Relaxed structures: BeLa on amorphous SiO2

The learned potential PET-MAD made the oxide and the electrode by melting and quenching. DFT then relaxed the atoms toward forces of 0.1 eV/Å.

A periodic stack of oxide and electrode (Be27La27O68Si34), relaxed in r2SCAN:
156
Lattice="10.5 0 0 0 10.5 0 0 0 26.8779" pbc="T T T"
O 0.874 5.098 0.026
Si 7.81 8.571 0.118
O 2.726 6.931 0.288
O 7.38 7.13 0.715
Si 3.797 8.032 0.787
O 5.843 4.983 0.867
Si 5.573 3.423 1.183
O 9.69 3.463 1.344
O 7.738 9.698 1.283
O 7.033 2.728 1.359
Si 0.592 4.308 1.415
Si 6.274 6.359 1.601
O 1.892 3.372 1.673
O 4.968 7.314 1.661
O 3.097 9.085 1.788
Si 8.447 2.79 2.162
O 3.005 1.134 2.422
O 4.525 3.292 2.423
O 8.87 1.266 2.516
Si 3.008 2.729 2.655
O 0.426 5.344 2.651
Si 8.362 10.236 2.667
O 6.924 6 3.048
O 9.562 9.226 3.03
Si 2.9 10.128 2.99
O 8.123 3.635 3.506
O 1.462 9.902 3.671
O 7.281 10.181 3.879
Si 7.705 5.07 4.143
Si 0.222 8.999 4.128
O 2.595 3.083 4.173
Si 0.209 5.879 4.16
O 0.607 7.442 4.206
O 4.008 9.916 4.155
O 9.137 5.732 4.593
O 1.249 5.115 5.159
Si 2.513 4.116 5.407
O 6.683 4.827 5.38
Si 7.065 10.465 5.448
O 3.952 4.847 5.563
O 10.21 9.471 5.585
Si 4.216 10.499 5.646
O 5.664 0.776 5.654
O 5.404 6.984 6.027
O 8.331 0.746 6.119
O 3.006 0.928 6.111
Si 5.37 5.375 6.209
O 6.904 9.125 6.371
O 0.408 1.362 6.529
Si 9.813 0.168 6.598
O 4.329 9.273 6.732
O 2.239 3.279 6.8
Si 5.646 8.218 7.083
Si 1.924 1.621 7.19
O 5.408 4.956 7.778
O 9.611 10.094 8.098
La 3.902 3.477 8.908
La 7.358 10.261 8.928
La 3.494 9.541 9.188
La 6.13 6.541 9.831
La 0.426 0.574 10.009
La 10.341 7.901 10.047
La 0.187 4.099 10.15
La 7.189 3.307 11.477
Be 8.847 5.748 11.723
La 2.082 6.107 11.739
Be 2.025 9.176 11.72
La 5.292 0.667 12.04
Be 3.982 8.37 12.209
La 8.809 0.91 12.418
La 7.643 8.396 12.418
La 1.825 1.393 12.647
La 4.078 4.04 12.571
Be 9.616 4.058 12.876
Be 0.333 9.279 13.119
Be 7.488 5.381 13.491
Be 2.129 8.245 13.623
Be 1.22 4.032 13.911
Be 6.535 2.03 14.332
Be 10.12 2.664 14.343
La 9.961 6.486 14.415
Be 8.205 3.58 14.514
La 5.496 7.174 14.59
Be 6.136 4.147 14.671
La 3.974 10.002 14.824
Be 7.241 10.313 14.783
Be 9.338 9.776 14.852
Be 8.518 1.522 15.273
Be 0.887 9.204 15.259
Be 0.265 0.892 15.408
Be 7.47 5.246 15.918
La 3.644 2.652 15.969
La 2.397 6.376 16
Be 6.364 0.984 16.214
Be 7.049 3.049 16.368
Be 6.508 9.217 16.694
Be 5.415 4.901 16.759
La 10.14 3.696 17.016
Be 6.282 6.887 17.362
La 9.189 7.327 17.367
Be 4.578 8.384 17.476
Be 5.047 0.083 17.608
La 8.667 0.424 17.878
Be 5.824 2.059 17.971
La 1.991 10.446 18.051
Be 4.532 6.319 18.364
La 3.447 3.572 18.986
O 9.301 5.116 19.018
La 6.939 4.5 19.277
La 6.425 8.562 19.786
Si 9.875 8.81 19.833
O 0.229 7.124 19.917
Si 10.019 5.718 20.337
La 2.668 7.667 20.505
O 2.646 10.171 20.454
O 1.543 2.145 20.582
O 0.713 4.673 20.801
Si 2.183 0.826 21.432
Si 0.687 3.217 21.506
O 8.916 5.886 21.543
O 10.002 8.878 21.531
O 9.655 2.745 21.552
O 7.119 2.685 22.149
O 3.347 1.598 22.278
O 2.429 6.537 22.417
O 6.958 7.462 22.391
O 1.016 0.351 22.464
O 8.857 0.481 22.615
Si 8.603 2.058 22.565
Si 5.274 7.798 22.667
Si 10.159 9.986 22.672
O 3.713 4.223 22.849
Si 8.073 6.378 22.872
O 1.363 3.177 22.983
Si 2.955 2.855 23.254
O 7.294 5.071 23.445
Si 3.364 5.738 23.44
Si 7.105 3.494 23.627
O 4.79 6.493 23.584
O 5.215 9.02 23.791
O 8.533 2.765 24.05
O 9.02 6.949 24.044
O 10.228 9.289 24.113
O 5.871 3.083 24.539
O 3.337 2.391 24.747
O 2.704 5.486 24.926
Si 9.949 7.935 24.948
O 5.228 0.604 25.33
O 0.833 7.218 25.316
Si 5.387 9.494 25.314
Si 4.821 2.151 25.362
O 6.87 9.082 25.797
Si 1.79 6.168 26.082
O 9.271 8.359 26.353
O 4.349 8.822 26.364
O 4.806 2.687 26.864

A periodic stack of oxide and electrode (Be27La27O68Si34), relaxed in r2SCAN:
156
Lattice="10.5 0 0 0 10.5 0 0 0 27.5391" pbc="T T T"
Si 3.507 1.675 0.086
O 5.46 9.191 0.23
O 4.979 2.245 0.471
Si 9.4 8.269 1.049
O 7.838 8.682 1.123
O 2.75 1.422 1.482
Si 6.449 9.437 1.491
O 6.492 0.563 1.749
O 10.15 9.522 1.706
O 9.958 6.964 1.836
Si 5.74 1.992 1.892
O 0.443 1.279 2.418
O 6.528 3.368 2.408
O 2.021 6.251 2.659
O 5.932 8.717 2.81
Si 10.06 0.05 2.912
Si 1.966 1.616 2.884
O 4.243 4.843 2.937
Si 0.425 6.349 2.996
O 4.668 2.196 3.152
O 10.327 4.878 3.308
O 8.591 0.499 3.454
Si 5.266 3.713 3.471
O 1.611 2.992 3.708
Si 3.278 5.938 3.672
O 2.678 0.586 3.931
O 4.179 7.248 3.955
Si 5.592 7.993 4.205
O 0.256 9.95 4.237
Si 0.216 3.665 4.315
O 0.383 7.299 4.314
O 9.384 2.724 4.5
O 6.776 6.982 4.698
Si 8.488 1.406 4.814
O 5.568 4.06 5.007
O 2.736 5.411 5.09
O 6.924 1.524 5.214
O 5.473 9.136 5.325
Si 2.931 0.645 5.532
O 4.168 1.67 5.819
O 0.544 4.242 5.783
Si 0.194 10.396 5.781
Si 0.079 7.435 5.879
O 9.267 0.63 6.059
O 1.408 0.922 6.139
O 9.081 6.989 6.105
Si 7.493 6.74 6.165
Si 5.723 1.523 6.342
O 3.305 9.791 6.35
Si 1.863 5.031 6.46
O 7.37 5.134 6.51
O 0.325 8.95 6.526
Si 5.944 4.363 6.577
O 1.106 6.58 6.809
Si 4.866 9.229 6.875
O 6.031 2.847 7.242
O 5.703 0.205 7.303
O 6.908 7.671 7.305
O 4.957 5.191 7.525
La 2.266 8.565 8.477
La 3.41 4.083 9.011
La 5.706 7.102 9.149
La 0.116 5.518 9.358
La 9.791 1.367 9.479
La 5.655 0.541 10.026
Be 2.66 6.574 10.549
La 2.165 1.226 10.799
Be 4.01 8.774 10.833
La 7.881 4.405 10.94
La 9.215 8.274 11.243
Be 0.054 3.404 11.587
Be 2.063 8.544 11.553
Be 1.77 4.696 11.802
La 8.187 1.531 11.955
Be 1.333 6.754 12.249
Be 5.714 9.077 12.263
La 4.461 3.419 12.399
Be 10.203 5.481 12.371
Be 3.55 9.705 12.73
La 4.377 6.537 12.896
Be 5.19 0.579 13.084
Be 1.429 2.984 13.295
Be 9.729 3.815 13.619
La 0.323 10.272 13.56
Be 2.972 1.233 13.718
Be 2.197 8.104 13.727
Be 1.228 5.137 13.844
Be 0.184 7.117 13.987
La 7.766 6.352 14.201
Be 4.938 9.18 14.446
La 7.627 9.962 14.446
Be 2.872 9.759 14.763
Be 4.479 0.728 15.099
La 6.505 2.96 15.248
Be 1.897 6.667 15.25
Be 3.579 7.811 15.537
La 3.144 3.885 15.768
Be 2.373 0.924 15.916
Be 5.191 6.191 16.011
La 10.005 2.261 16.072
La 10.235 5.272 16.44
Be 5.46 8.256 16.475
Be 5.827 10.442 16.632
Be 3.785 9.716 16.671
La 0.749 9.046 16.799
Be 4.194 1.337 17.089
La 7.224 5.269 17.925
La 7.826 8.536 18.132
La 7.976 1.415 18.336
La 3.333 6.947 18.268
La 1.763 1.946 18.74
La 4.768 3.297 19.052
La 4.887 10.292 19.408
Si 0.22 9.565 20.176
O 7.304 0.26 20.385
O 0.434 0.744 20.699
O 6.89 8.341 21.094
O 1.54 8.998 21.124
O 9.381 9.246 21.208
Si 7.844 9.697 21.448
O 2.725 6.708 21.57
O 4.253 8.735 21.616
O 5.271 6.251 21.712
O 1.133 2.876 21.946
Si 5.626 7.831 21.957
Si 2.662 8.296 21.978
Si 0.625 1.337 22.186
O 3.367 4.286 22.199
Si 3.84 5.818 22.371
Si 1.971 3.842 22.941
O 7.491 10.04 23.018
O 9.847 1.22 23.24
O 1.578 0.495 23.253
O 1.124 5.161 23.41
O 5.962 8.034 23.524
O 2.497 8.375 23.592
O 3.926 6.248 23.936
Si 6.867 9.175 24.248
O 2.355 3.045 24.283
Si 0.339 0.483 24.367
Si 3.126 7.42 24.758
Si 0.775 5.691 24.931
O 10.034 6.744 24.857
O 10.426 9.514 24.888
O 8.047 8.461 25.084
O 5.896 9.992 25.266
O 1.978 6.598 25.547
Si 9.598 8.212 25.45
O 0.617 1.541 25.581
Si 1.515 2.91 25.668
O 0.638 4.301 25.802
O 3.942 8.32 25.808
Si 4.755 9.609 26.384
O 3.734 0.346 26.691
O 2.604 2.759 26.835
O 9.805 8.13 27.039
